Relaxed structures from a DFT study of an adatom of Sb on free-standing monolayer 1T-ZrSe2

They can include metastable forms and reference structures, such as a clean host or a free molecule. Learned potentials proposed many of the starting structures, and made any amorphous part.

A slab (SbSe72Zr36, net moment 3 μB), relaxed in HSE06:
109
Lattice="22.7534 0 0 -11.3767 19.705 0 0 0 19" pbc="T T F"
Se 9.474 1.106 7.14
Se 13.265 1.114 7.142
Se 17.032 1.135 7.116
Se 0 4.341 7.136
Se 3.835 4.387 7.111
Se 18.91 4.387 7.116
Se 1.905 7.649 7.107
Se -1.906 7.651 7.107
Se 5.704 7.654 7.128
Se 17.044 7.66 7.141
Se -3.805 10.948 7.115
Se -0.005 10.945 7.09
Se 3.802 10.942 7.099
Se 7.6 10.938 7.127
Se 15.157 10.947 7.139
Se -5.701 14.239 7.128
Se -1.905 14.237 7.106
Se 1.896 14.237 7.09
Se 5.705 14.232 7.105
Se 9.495 14.19 7.108
Se 13.263 14.229 7.149
Se -7.6 17.525 7.148
Se -3.805 17.524 7.128
Se -0.007 17.527 7.115
Se 3.797 17.531 7.106
Se 7.618 17.535 7.135
Se 1.864 1.074 7.156
Se 5.686 1.106 7.151
Se 20.879 1.082 7.169
Se 7.591 4.38 7.156
Se 11.377 4.386 7.159
Se 15.16 4.384 7.167
Se 9.489 7.658 7.159
Se 13.267 7.659 7.158
Se 11.379 10.941 7.154
Se 11.38 17.555 7.155
Zr 18.887 0.06 8.637
Zr 2.003 3.314 8.62
Zr 20.769 3.318 8.637
Zr 1.891 9.854 8.648
Zr 3.788 13.141 8.647
Zr 9.508 16.314 8.617
Zr 3.809 0.014 8.702
Zr 11.372 -0.001 8.69
Zr 5.734 3.286 8.733
Zr 9.496 3.285 8.721
Zr 13.267 3.286 8.728
Zr -3.801 6.589 8.695
Zr 0.002 6.555 8.662
Zr 3.8 6.593 8.696
Zr 7.593 6.571 8.718
Zr 11.377 6.568 8.736
Zr 15.165 6.573 8.727
Zr -1.894 9.849 8.659
Zr 9.483 9.844 8.717
Zr 13.281 9.839 8.719
Zr -5.69 9.857 8.689
Zr 5.69 9.851 8.674
Zr -7.575 13.136 8.701
Zr -3.791 13.137 8.676
Zr -0.002 13.138 8.654
Zr 7.568 13.118 8.694
Zr 11.399 13.097 8.731
Zr -5.692 16.423 8.699
Zr -1.896 16.42 8.676
Zr 1.9 16.421 8.659
Zr 5.701 16.426 8.661
Zr 13.27 16.4 8.702
Zr -11.361 19.696 8.747
Zr -3.787 19.698 8.703
Zr 3.77 19.703 8.695
Zr 17.031 3.304 8.75
Se -1.899 5.48 10.233
Se 1.901 5.465 10.235
Se -3.78 8.77 10.249
Se 0.005 8.755 10.217
Se 3.78 8.771 10.24
Se -1.887 12.04 10.225
Se 1.898 12.042 10.211
Se 5.672 12.047 10.239
Se -3.786 15.323 10.243
Se 0.007 15.319 10.225
Se 3.798 15.324 10.216
Se 7.595 15.326 10.233
Se 1.892 18.594 10.249
Se 5.681 18.609 10.233
Se 3.792 2.204 10.268
Se 7.59 2.177 10.287
Se 11.374 2.172 10.28
Se 15.16 2.176 10.291
Se 18.976 2.181 10.271
Se -0.007 2.344 10.328
Se 5.684 5.483 10.27
Se 9.477 5.471 10.291
Se 13.275 5.473 10.293
Se 17.072 5.489 10.291
Se 7.57 8.767 10.267
Se 11.378 8.764 10.29
Se 15.183 8.77 10.278
Se -5.675 12.047 10.254
Se 9.471 12.042 10.268
Se 13.286 12.044 10.285
Se -7.584 15.328 10.271
Se 11.364 15.319 10.266
Se 9.343 18.538 10.327
Se -9.452 18.594 10.307
Se -5.69 18.609 10.271
Se -1.893 18.596 10.255
Sb 22.226 0.303 11.91

A slab (SbSe72Zr36, charge -1), relaxed in r2SCAN+rVV10:
109
Lattice="22.7573 0 0 -11.3786 19.7084 0 0 0 19" pbc="T T F"
Se 11.368 4.368 7.144
Se 13.281 7.68 7.148
Se 5.662 1.085 7.242
Se 9.506 1.056 7.202
Se 7.54 4.383 7.194
Se 15.179 4.38 7.212
Se 9.432 7.691 7.165
Se 11.355 10.976 7.195
Se 15.211 10.951 7.201
Se -5.649 14.216 7.238
Se 13.271 14.256 7.241
Se -3.755 17.495 7.238
Se 13.354 1.031 7.308
Se 17.15 7.643 7.299
Se 5.609 7.683 7.294
Se -3.733 10.922 7.319
Se 7.528 10.999 7.29
Se -1.847 14.212 7.318
Se 9.447 14.271 7.337
Se -7.593 17.521 7.273
Se 0.064 17.485 7.327
Se 1.814 1.091 7.428
Se 3.712 4.384 7.355
Se 1.817 7.639 7.45
Se 0.003 10.936 7.406
Se 3.751 10.977 7.389
Se 1.917 14.251 7.412
Se 11.356 17.583 7.411
Se -1.875 7.621 7.475
Se 5.674 14.323 7.452
Se 3.853 17.534 7.496
Se 17.219 1.007 7.613
Se 19.098 4.326 7.573
Se -0.147 4.315 7.655
Se 7.572 17.707 7.672
Se 20.78 1.139 7.838
Zr 9.463 3.289 8.711
Zr 11.367 6.574 8.678
Zr 13.258 9.873 8.718
Zr 7.6 0.004 8.775
Zr 11.391 0.007 8.833
Zr 5.662 3.278 8.813
Zr 13.25 3.289 8.759
Zr 17.007 3.334 8.829
Zr 7.575 6.567 8.758
Zr 15.151 6.6 8.764
Zr 17.068 9.85 8.826
Zr 9.479 9.859 8.758
Zr -7.579 13.125 8.775
Zr -3.782 13.136 8.849
Zr 11.369 13.162 8.815
Zr -5.677 16.42 8.784
Zr 3.783 6.567 8.933
Zr 5.682 9.857 8.881
Zr 7.583 13.141 8.922
Zr -1.881 16.423 8.852
Zr 13.292 16.387 8.872
Zr -7.559 19.705 8.867
Zr 15.203 0.046 9.038
Zr 1.861 3.292 8.997
Zr 18.936 6.546 9.018
Zr -1.904 9.838 8.978
Zr 1.887 9.851 8.976
Zr 0.01 13.141 8.953
Zr 3.799 13.159 8.979
Zr 1.919 16.448 8.994
Zr 9.453 16.44 8.956
Zr -0.02 6.546 9.107
Zr 5.722 16.466 9.12
Zr -11.315 19.645 9.09
Zr 20.831 3.237 9.509
Zr 19.074 0.101 9.6
Se 7.625 2.188 10.326
Se 11.333 2.229 10.327
Se 9.494 5.478 10.28
Se 13.215 5.511 10.29
Se 11.38 8.745 10.283
Se 15.122 8.781 10.33
Se 13.299 12.01 10.33
Se 5.743 5.461 10.395
Se 7.623 8.735 10.359
Se 9.519 12 10.393
Se -5.71 12.052 10.38
Se 11.469 15.239 10.446
Se -7.533 15.293 10.374
Se -3.799 15.336 10.392
Se -5.635 18.589 10.372
Se -1.912 18.634 10.381
Se 3.917 2.15 10.452
Se 15.005 2.286 10.459
Se 16.917 5.568 10.455
Se -3.859 8.818 10.502
Se 3.827 8.758 10.494
Se 5.713 12.015 10.492
Se -1.927 12.075 10.487
Se 1.89 12.05 10.534
Se -0.039 15.345 10.492
Se -9.338 18.523 10.51
Se 1.822 18.651 10.514
Se 1.959 5.475 10.585
Se -0.003 8.808 10.586
Se 3.76 15.308 10.593
Se 7.631 15.268 10.572
Se 0.403 2.06 10.803
Se -1.95 5.608 10.759
Se 9.749 18.312 10.778
Se 5.586 18.598 10.774
Se 18.361 2.451 10.858
Sb 20.569 1.579 11.856

A slab (SbSe72Zr36, charge -1, net moment 2 μB), relaxed in r2SCAN+rVV10:
109
Lattice="22.7573 0 0 -11.3786 19.7084 0 0 0 19" pbc="T T F"
Se 5.672 1.096 7.138
Se 9.48 1.104 7.089
Se 13.279 1.108 7.103
Se 17.064 1.122 7.134
Se 3.799 4.359 7.136
Se 7.576 4.373 7.12
Se 11.382 4.385 7.105
Se 15.181 4.375 7.134
Se 18.938 4.371 7.132
Se -1.889 7.642 7.096
Se 1.895 7.639 7.103
Se 5.693 7.653 7.098
Se 9.485 7.664 7.111
Se 13.273 7.661 7.105
Se 17.059 7.657 7.101
Se -3.794 10.943 7.067
Se 0.009 10.938 7.059
Se 3.802 10.946 7.075
Se 15.163 10.948 7.088
Se 7.599 10.955 7.099
Se 11.38 10.963 7.12
Se -5.696 14.24 7.08
Se -1.894 14.234 7.056
Se 1.913 14.234 7.059
Se 9.504 14.241 7.137
Se 13.266 14.249 7.137
Se 5.712 14.25 7.104
Se -7.598 17.528 7.13
Se -3.8 17.522 7.08
Se 0.006 17.524 7.068
Se 3.818 17.525 7.097
Se 0.003 4.335 7.174
Se 7.627 17.541 7.174
Se 1.808 1.033 7.296
Se 20.962 1.037 7.339
Se 11.389 17.628 7.294
Zr 11.372 -0.001 8.642
Zr 1.906 9.849 8.639
Zr -5.691 9.863 8.642
Zr -1.887 9.853 8.629
Zr -3.786 13.137 8.625
Zr 0.009 13.135 8.617
Zr 3.803 13.135 8.641
Zr -1.89 16.42 8.626
Zr 1.903 16.418 8.63
Zr 18.898 0.045 8.691
Zr 1.959 3.274 8.701
Zr 5.712 3.281 8.719
Zr 9.487 3.287 8.671
Zr 13.264 3.289 8.682
Zr 20.787 3.324 8.686
Zr -3.795 6.597 8.677
Zr 0.011 6.56 8.699
Zr 3.792 6.573 8.688
Zr 7.585 6.574 8.673
Zr 11.375 6.573 8.683
Zr 15.164 6.578 8.682
Zr 5.696 9.852 8.65
Zr 9.479 9.855 8.673
Zr 13.276 9.851 8.672
Zr -7.578 13.143 8.658
Zr 7.584 13.141 8.689
Zr 11.394 13.124 8.72
Zr -9.474 16.42 8.724
Zr -5.686 16.423 8.667
Zr 5.705 16.421 8.7
Zr 9.523 16.38 8.702
Zr -7.577 19.704 8.726
Zr -3.791 19.7 8.658
Zr 3.77 19.698 8.678
Zr 17.033 3.305 8.757
Zr -11.352 19.693 9.112
Se 11.376 2.173 10.233
Se 9.484 5.471 10.245
Se 13.274 5.477 10.247
Se -3.784 8.786 10.221
Se 0.003 8.782 10.217
Se 3.791 8.779 10.228
Se 7.583 8.762 10.236
Se 11.384 8.761 10.245
Se 15.186 8.772 10.233
Se -5.664 12.043 10.209
Se -1.884 12.046 10.191
Se 1.894 12.046 10.195
Se 5.673 12.038 10.229
Se -3.766 15.314 10.201
Se 0.005 15.319 10.191
Se 3.776 15.317 10.218
Se -1.882 18.594 10.209
Se 1.879 18.595 10.222
Se 3.825 2.197 10.306
Se 7.609 2.172 10.253
Se 15.145 2.181 10.272
Se 18.956 2.198 10.309
Se -1.921 5.524 10.26
Se 1.916 5.513 10.274
Se 5.701 5.484 10.254
Se 17.063 5.505 10.271
Se 9.481 12.03 10.255
Se 13.303 12.035 10.253
Se -7.538 15.296 10.257
Se 7.564 15.295 10.275
Se 11.39 15.3 10.305
Se -5.637 18.59 10.258
Se 5.636 18.611 10.263
Se -0.01 2.492 10.449
Se -9.295 18.505 10.393
Se 9.219 18.474 10.451
Sb 22.148 0.364 11.944

A slab (SbSe72Zr36, charge -1), relaxed in r2SCAN+rVV10:
109
Lattice="22.7573 0 0 -11.3786 19.7084 0 0 0 19" pbc="T T F"
Se 9.484 1.102 7.126
Se 13.282 1.106 7.145
Se 7.576 4.366 7.14
Se 11.383 4.383 7.141
Se -1.897 7.642 7.138
Se 1.886 7.636 7.118
Se 5.688 7.653 7.112
Se 9.487 7.663 7.123
Se 13.275 7.661 7.142
Se 17.062 7.653 7.145
Se -3.795 10.942 7.106
Se 0.005 10.935 7.093
Se 3.797 10.948 7.093
Se 15.167 10.945 7.127
Se 7.596 10.957 7.113
Se 11.386 10.965 7.142
Se -5.691 14.242 7.118
Se -1.895 14.233 7.089
Se 1.912 14.237 7.094
Se 5.709 14.257 7.119
Se -3.801 17.516 7.117
Se 0.006 17.524 7.106
Se 3.813 17.531 7.139
Se 5.675 1.09 7.163
Se 17.069 1.117 7.206
Se -0.016 4.324 7.219
Se 3.801 4.347 7.161
Se 15.185 4.372 7.179
Se 18.946 4.368 7.206
Se 9.515 14.244 7.163
Se 13.272 14.25 7.165
Se -7.599 17.526 7.161
Se 7.626 17.56 7.222
Se 1.811 1.023 7.328
Se 11.398 17.629 7.33
Se 20.968 1.033 7.411
Zr 0.009 13.134 8.646
Zr 1.942 3.26 8.722
Zr 5.698 3.284 8.746
Zr 9.472 3.287 8.696
Zr 13.249 3.285 8.723
Zr -3.789 6.604 8.732
Zr 0.018 6.566 8.735
Zr 3.781 6.567 8.704
Zr 7.57 6.577 8.68
Zr 11.365 6.578 8.71
Zr 15.159 6.592 8.723
Zr 1.909 9.849 8.669
Zr -5.692 9.871 8.682
Zr -1.883 9.853 8.669
Zr 5.688 9.855 8.662
Zr 9.467 9.864 8.681
Zr 13.269 9.862 8.698
Zr -3.785 13.134 8.665
Zr 3.805 13.132 8.67
Zr 11.384 13.132 8.749
Zr -7.585 13.153 8.689
Zr 7.582 13.151 8.706
Zr -5.68 16.419 8.709
Zr -1.888 16.42 8.664
Zr 1.905 16.413 8.67
Zr 5.702 16.411 8.737
Zr 9.527 16.396 8.724
Zr -3.804 19.701 8.687
Zr -0.015 19.703 8.681
Zr 3.765 19.688 8.732
Zr 18.894 0.046 8.761
Zr 17.013 3.317 8.807
Zr 20.786 3.323 8.76
Zr -9.471 16.433 8.755
Zr -7.587 19.694 8.754
Zr -11.349 19.693 9.185
Se 3.792 8.782 10.245
Se 7.577 8.764 10.246
Se 1.894 12.046 10.23
Se 5.67 12.034 10.246
Se -1.884 12.05 10.225
Se -3.767 15.315 10.242
Se 0.001 15.315 10.225
Se -1.885 18.596 10.249
Se 3.817 2.198 10.33
Se 7.605 2.176 10.277
Se 11.365 2.178 10.269
Se 15.131 2.187 10.317
Se -1.92 5.537 10.322
Se 1.913 5.526 10.297
Se 5.695 5.491 10.277
Se 9.471 5.478 10.259
Se 13.259 5.484 10.28
Se 17.051 5.512 10.317
Se -3.785 8.795 10.262
Se 0.001 8.788 10.252
Se 11.37 8.767 10.26
Se 15.176 8.778 10.27
Se -5.667 12.044 10.25
Se 9.471 12.031 10.279
Se 13.297 12.035 10.279
Se -7.535 15.291 10.288
Se 3.768 15.314 10.253
Se 7.55 15.29 10.298
Se 11.385 15.305 10.332
Se -5.63 18.589 10.287
Se 1.87 18.59 10.262
Se 5.624 18.604 10.324
Se 18.931 2.21 10.369
Se 0.04 2.539 10.511
Se 9.2 18.405 10.513
Se -9.258 18.485 10.46
Sb 22.058 0.403 11.911

A slab (SbSe72Zr36, charge -1), relaxed in r2SCAN+rVV10:
109
Lattice="22.7573 0 0 -11.3786 19.7084 0 0 0 19" pbc="T T F"
Se 9.477 1.114 7.103
Se 13.257 1.108 7.1
Se 17.022 1.131 7.085
Se 11.346 4.401 7.119
Se 15.128 4.401 7.104
Se 18.909 4.397 7.086
Se -1.879 7.641 7.126
Se 13.238 7.677 7.121
Se 17.045 7.668 7.104
Se -3.785 10.934 7.096
Se 0.021 10.926 7.115
Se 15.15 10.938 7.107
Se -5.688 14.221 7.085
Se -1.878 14.218 7.088
Se 1.923 14.22 7.113
Se -7.588 17.516 7.113
Se -3.786 17.516 7.083
Se 0.013 17.513 7.092
Se 3.819 17.51 7.122
Se 5.689 1.117 7.157
Se 3.798 4.358 7.205
Se 7.556 4.392 7.186
Se 1.906 7.629 7.192
Se 5.673 7.652 7.196
Se 9.449 7.679 7.184
Se 3.806 10.937 7.173
Se 7.585 10.962 7.195
Se 11.351 10.962 7.187
Se 5.72 14.236 7.189
Se 9.502 14.233 7.202
Se 13.254 14.215 7.158
Se 20.949 1.04 7.304
Se 1.826 1.056 7.304
Se 0.018 4.315 7.252
Se 7.648 17.531 7.251
Se 11.374 17.593 7.303
Zr 18.849 0.106 8.636
Zr 20.71 3.325 8.636
Zr -3.78 13.129 8.649
Zr -1.885 16.412 8.646
Zr 9.484 3.283 8.71
Zr 13.234 3.294 8.678
Zr 16.972 3.336 8.699
Zr -0.016 6.55 8.748
Zr -3.82 6.614 8.684
Zr 11.362 6.574 8.723
Zr 15.14 6.594 8.678
Zr 1.889 9.847 8.716
Zr 13.274 9.846 8.713
Zr -5.697 9.867 8.659
Zr -1.892 9.85 8.676
Zr -7.566 13.133 8.675
Zr 0.005 13.131 8.675
Zr 3.791 13.142 8.715
Zr -9.444 16.394 8.71
Zr -5.666 16.406 8.661
Zr 1.898 16.415 8.671
Zr 5.694 16.441 8.744
Zr -7.544 19.683 8.711
Zr -3.782 19.689 8.671
Zr -0.019 19.703 8.654
Zr 3.735 19.703 8.68
Zr 2.013 3.29 8.763
Zr 5.735 3.271 8.79
Zr 3.797 6.591 8.8
Zr 7.588 6.567 8.77
Zr 5.69 9.848 8.753
Zr 9.482 9.847 8.77
Zr 7.564 13.116 8.797
Zr 11.41 13.1 8.791
Zr 9.532 16.311 8.758
Zr -11.289 19.652 9.051
Se -5.661 12.035 10.232
Se -1.893 12.04 10.24
Se -3.768 15.311 10.217
Se 0.003 15.323 10.237
Se -1.878 18.587 10.228
Se 1.879 18.607 10.247
Se 7.617 2.146 10.302
Se 3.825 2.156 10.347
Se 11.38 2.167 10.251
Se 15.134 2.197 10.256
Se 18.89 2.228 10.263
Se -1.96 5.485 10.263
Se 1.888 5.462 10.344
Se 5.701 5.463 10.34
Se 9.494 5.456 10.309
Se 13.275 5.47 10.258
Se 17.039 5.495 10.258
Se -3.8 8.77 10.252
Se -0.015 8.76 10.278
Se 3.78 8.77 10.335
Se 7.583 8.756 10.331
Se 11.396 8.751 10.311
Se 15.188 8.761 10.255
Se 1.89 12.044 10.268
Se 5.67 12.045 10.334
Se 9.493 12.034 10.339
Se 13.324 12.034 10.304
Se -7.527 15.294 10.265
Se 3.781 15.336 10.274
Se 7.589 15.336 10.34
Se 11.419 15.312 10.346
Se -5.632 18.574 10.263
Se 5.643 18.656 10.26
Se -9.247 18.473 10.368
Se -0.138 2.387 10.455
Se 9.238 18.626 10.454
Sb 22.248 0.288 11.917

A slab (SbSe72Zr36, charge -1), relaxed in HSE06:
109
Lattice="22.7534 0 0 -11.3767 19.705 0 0 0 19" pbc="T T F"
Se 11.364 4.363 7.143
Se 13.278 7.673 7.14
Se 5.661 1.085 7.231
Se 9.504 1.056 7.199
Se 7.539 4.378 7.187
Se 15.174 4.377 7.213
Se 9.43 7.683 7.153
Se 15.208 10.945 7.186
Se 11.354 10.968 7.173
Se -5.648 14.214 7.22
Se 13.27 14.252 7.215
Se -3.754 17.493 7.227
Se 13.35 1.031 7.308
Se 3.708 4.379 7.346
Se 17.146 7.638 7.294
Se 5.606 7.676 7.278
Se -3.735 10.918 7.307
Se 7.525 10.992 7.265
Se -1.849 14.21 7.304
Se 9.443 14.268 7.308
Se -7.591 17.52 7.254
Se 0.062 17.484 7.32
Se 1.807 1.089 7.417
Se 1.811 7.634 7.437
Se -0.002 10.932 7.391
Se 3.746 10.973 7.368
Se 1.913 14.252 7.396
Se 5.668 14.325 7.43
Se 11.351 17.586 7.392
Se -1.88 7.616 7.469
Se 3.85 17.537 7.488
Se 17.22 1.004 7.619
Se 19.095 4.323 7.576
Se -0.157 4.311 7.654
Se 7.567 17.715 7.665
Se 20.769 1.142 7.841
Zr 9.458 3.287 8.707
Zr 7.571 6.564 8.744
Zr 11.364 6.571 8.67
Zr 9.475 9.856 8.735
Zr 13.254 9.871 8.7
Zr 7.596 0.003 8.765
Zr 11.387 0.007 8.828
Zr 5.655 3.276 8.802
Zr 13.247 3.287 8.756
Zr 17.009 3.33 8.826
Zr 15.147 6.597 8.757
Zr 17.063 9.847 8.812
Zr -3.783 13.133 8.832
Zr 15.174 13.122 8.752
Zr 11.364 13.16 8.783
Zr -5.679 16.416 8.766
Zr -1.883 16.42 8.84
Zr 13.286 16.384 8.843
Zr -7.561 19.701 8.848
Zr 3.778 6.565 8.914
Zr 5.678 9.855 8.856
Zr 0.008 13.137 8.933
Zr 7.579 13.139 8.887
Zr 9.447 16.441 8.93
Zr 15.2 0.046 9.036
Zr 1.848 3.289 8.986
Zr 18.931 6.542 9.015
Zr -1.906 9.835 8.964
Zr 1.884 9.848 8.955
Zr 3.796 13.157 8.954
Zr 1.917 16.445 8.981
Zr -0.025 6.541 9.098
Zr 5.719 16.465 9.104
Zr -11.319 19.643 9.083
Zr 20.822 3.227 9.523
Zr 19.077 0.105 9.611
Se 7.619 2.187 10.313
Se 11.327 2.228 10.32
Se 9.488 5.479 10.268
Se 13.209 5.512 10.281
Se 7.619 8.736 10.335
Se 11.373 8.747 10.262
Se 15.114 8.782 10.313
Se 13.292 12.009 10.301
Se -7.537 15.289 10.346
Se 3.915 2.147 10.434
Se 5.739 5.461 10.377
Se 16.909 5.566 10.445
Se 9.515 11.999 10.359
Se -5.714 12.053 10.358
Se 11.466 15.231 10.412
Se -3.803 15.332 10.373
Se -5.639 18.583 10.353
Se -1.916 18.628 10.369
Se 14.999 2.288 10.451
Se -3.862 8.821 10.488
Se 3.825 8.758 10.469
Se 1.89 12.049 10.509
Se 5.712 12.012 10.461
Se -1.928 12.075 10.467
Se -0.041 15.34 10.474
Se 7.63 15.259 10.542
Se -9.337 18.512 10.486
Se 1.818 18.644 10.504
Se 1.958 5.475 10.568
Se -0.003 8.81 10.567
Se 3.759 15.301 10.571
Se 0.405 2.05 10.787
Se 18.354 2.446 10.85
Se -1.952 5.616 10.751
Se 9.75 18.296 10.756
Se 5.578 18.587 10.763
Sb 20.556 1.594 11.86

A slab (SbSe72Zr36, charge -1), relaxed in HSE06:
109
Lattice="22.7534 0 0 -11.3767 19.705 0 0 0 19" pbc="T T F"
Se 1.883 7.65 7.226
Se 5.679 7.627 7.188
Se 9.485 7.612 7.17
Se 13.287 7.638 7.197
Se 17.086 7.658 7.234
Se 7.578 10.941 7.153
Se 11.4 10.945 7.164
Se -3.784 10.996 7.243
Se 0.005 10.996 7.236
Se 3.78 10.988 7.201
Se 15.194 10.984 7.217
Se 9.495 14.23 7.221
Se 3.763 4.307 7.337
Se 7.568 4.304 7.282
Se 11.393 4.311 7.278
Se 15.186 4.337 7.316
Se -1.891 7.664 7.258
Se -5.678 14.294 7.333
Se -1.887 14.282 7.322
Se 1.906 14.301 7.325
Se 5.681 14.326 7.308
Se 13.303 14.309 7.316
Se 5.633 1.033 7.439
Se 9.488 1.044 7.375
Se 13.347 1.034 7.431
Se -0.04 4.31 7.405
Se 19.016 4.33 7.389
Se -3.799 17.519 7.405
Se 0.031 17.519 7.403
Se -7.606 17.548 7.481
Se 3.845 17.554 7.485
Se 1.771 0.99 7.647
Se 7.594 17.692 7.612
Se 11.409 17.657 7.579
Se 17.235 0.982 7.656
Se 20.864 0.995 7.834
Zr 5.687 9.83 8.712
Zr 9.486 9.84 8.69
Zr 13.289 9.826 8.732
Zr 3.776 6.542 8.795
Zr 15.193 6.545 8.803
Zr -3.809 6.602 8.85
Zr 0.018 6.595 8.842
Zr 7.582 6.559 8.752
Zr 11.386 6.562 8.756
Zr -5.691 9.867 8.78
Zr -1.887 9.866 8.778
Zr 1.914 9.864 8.766
Zr -7.582 13.139 8.843
Zr 3.813 13.145 8.829
Zr 7.581 13.111 8.762
Zr 11.401 13.101 8.778
Zr 9.501 16.347 8.823
Zr 17.077 3.244 8.925
Zr 5.686 3.275 8.911
Zr 9.486 3.275 8.865
Zr 13.282 3.279 8.895
Zr -3.782 13.148 8.858
Zr 0.015 13.151 8.851
Zr -1.883 16.43 8.948
Zr 1.883 3.239 8.973
Zr -5.7 16.422 8.984
Zr 1.936 16.429 8.983
Zr 5.754 16.427 9.031
Zr 13.243 16.41 9.028
Zr -3.794 19.699 8.964
Zr 0.028 19.7 8.959
Zr 15.231 0.007 9.097
Zr -1.909 3.37 9.07
Zr -7.612 19.699 9.1
Zr 22.693 0.003 9.522
Zr 19.118 0.05 9.602
Se 9.483 5.513 10.348
Se 3.814 8.786 10.313
Se 7.595 8.76 10.279
Se 11.37 8.758 10.288
Se 15.16 8.788 10.329
Se 5.703 11.981 10.324
Se 9.485 11.97 10.297
Se 13.271 11.985 10.342
Se 5.705 5.522 10.376
Se 13.262 5.52 10.376
Se 1.929 5.601 10.425
Se 17.041 5.593 10.42
Se -3.787 8.814 10.363
Se 0.014 8.811 10.356
Se -5.681 12.016 10.387
Se -1.882 12.03 10.39
Se 1.913 12.016 10.374
Se 7.592 15.135 10.45
Se 7.605 2.221 10.474
Se 11.372 2.224 10.468
Se 15.147 2.261 10.541
Se -1.895 5.644 10.483
Se -7.558 15.242 10.51
Se 3.793 15.244 10.503
Se 11.384 15.151 10.456
Se -3.769 15.287 10.488
Se 0.005 15.287 10.484
Se -1.884 18.607 10.519
Se 3.828 2.247 10.563
Se -5.638 18.589 10.577
Se 1.87 18.596 10.572
Se 18.836 2.583 10.748
Se 0.095 2.614 10.778
Se 9.41 17.959 10.844
Se -9.378 18.5 10.756
Se 5.622 18.527 10.756
Sb 21.127 0.593 11.847

A slab (SbSe72Zr36, charge -2, net moment 1 μB), relaxed in r2SCAN+rVV10:
109
Lattice="22.7573 0 0 -11.3786 19.7084 0 0 0 19" pbc="T T F"
Se 9.504 1.057 7.219
Se 7.544 4.382 7.203
Se 11.367 4.367 7.16
Se 15.179 4.38 7.223
Se 9.434 7.686 7.177
Se 13.281 7.676 7.163
Se 15.21 10.95 7.209
Se 11.358 10.972 7.195
Se -5.651 14.218 7.249
Se 13.275 14.254 7.244
Se 13.351 1.033 7.319
Se 5.665 1.083 7.254
Se 17.149 7.639 7.311
Se 5.613 7.679 7.298
Se -3.735 10.923 7.324
Se 7.53 10.994 7.287
Se -1.85 14.212 7.327
Se 9.447 14.268 7.329
Se -7.59 17.523 7.279
Se -3.758 17.496 7.251
Se 0.06 17.486 7.333
Se 1.811 1.084 7.436
Se 3.719 4.383 7.352
Se 0.001 10.935 7.408
Se 3.751 10.975 7.385
Se 1.914 14.25 7.415
Se 5.672 14.319 7.446
Se 11.358 17.592 7.413
Se -1.879 7.619 7.481
Se 1.818 7.637 7.451
Se 3.849 17.536 7.493
Se 17.216 1.014 7.614
Se -0.142 4.317 7.645
Se 19.091 4.325 7.578
Se 7.573 17.705 7.657
Se 20.791 1.135 7.828
Zr 9.461 3.29 8.733
Zr 11.365 6.576 8.696
Zr 13.257 9.874 8.731
Zr 7.596 0.005 8.792
Zr 11.388 0.008 8.846
Zr 5.66 3.28 8.825
Zr 13.248 3.29 8.776
Zr 7.572 6.567 8.771
Zr 15.149 6.599 8.781
Zr 9.476 9.861 8.766
Zr 17.065 9.851 8.836
Zr 15.174 13.129 8.785
Zr 11.367 13.161 8.814
Zr -5.68 16.42 8.803
Zr 17.005 3.334 8.851
Zr 3.781 6.569 8.936
Zr 5.681 9.858 8.884
Zr -3.784 13.135 8.861
Zr 7.582 13.143 8.917
Zr -1.884 16.425 8.865
Zr 9.457 16.441 8.947
Zr 13.286 16.392 8.875
Zr -7.563 19.706 8.877
Zr 15.202 0.044 9.042
Zr 1.865 3.291 8.992
Zr 18.937 6.547 9.029
Zr -1.904 9.836 8.985
Zr 1.886 9.849 8.979
Zr 0.007 13.14 8.958
Zr 3.798 13.156 8.98
Zr 1.918 16.446 8.997
Zr -0.021 6.54 9.111
Zr 5.722 16.466 9.112
Zr -11.323 19.654 9.116
Zr 20.83 3.235 9.496
Zr 19.069 0.103 9.582
Se 7.62 2.19 10.347
Se 11.331 2.228 10.349
Se 9.489 5.482 10.299
Se 13.213 5.513 10.308
Se 11.375 8.749 10.298
Se 15.12 8.784 10.347
Se 13.291 12.014 10.339
Se 5.738 5.464 10.405
Se 7.619 8.74 10.373
Se 9.515 12.006 10.394
Se -5.713 12.054 10.39
Se 11.462 15.241 10.449
Se -7.542 15.293 10.388
Se -3.802 15.336 10.41
Se -5.641 18.593 10.389
Se -1.914 18.634 10.397
Se 3.913 2.154 10.465
Se 15 2.281 10.475
Se 16.917 5.572 10.471
Se -3.86 8.819 10.515
Se 3.823 8.759 10.501
Se 5.711 12.019 10.494
Se -1.928 12.076 10.496
Se 1.89 12.052 10.537
Se -0.039 15.345 10.503
Se -9.344 18.523 10.521
Se 1.823 18.65 10.521
Se 1.956 5.479 10.588
Se -0.005 8.808 10.594
Se 3.761 15.31 10.595
Se 7.626 15.27 10.568
Se 0.409 2.078 10.814
Se -1.949 5.603 10.762
Se 9.726 18.306 10.781
Se 5.589 18.598 10.77
Se 18.353 2.443 10.874
Sb 20.58 1.583 11.84
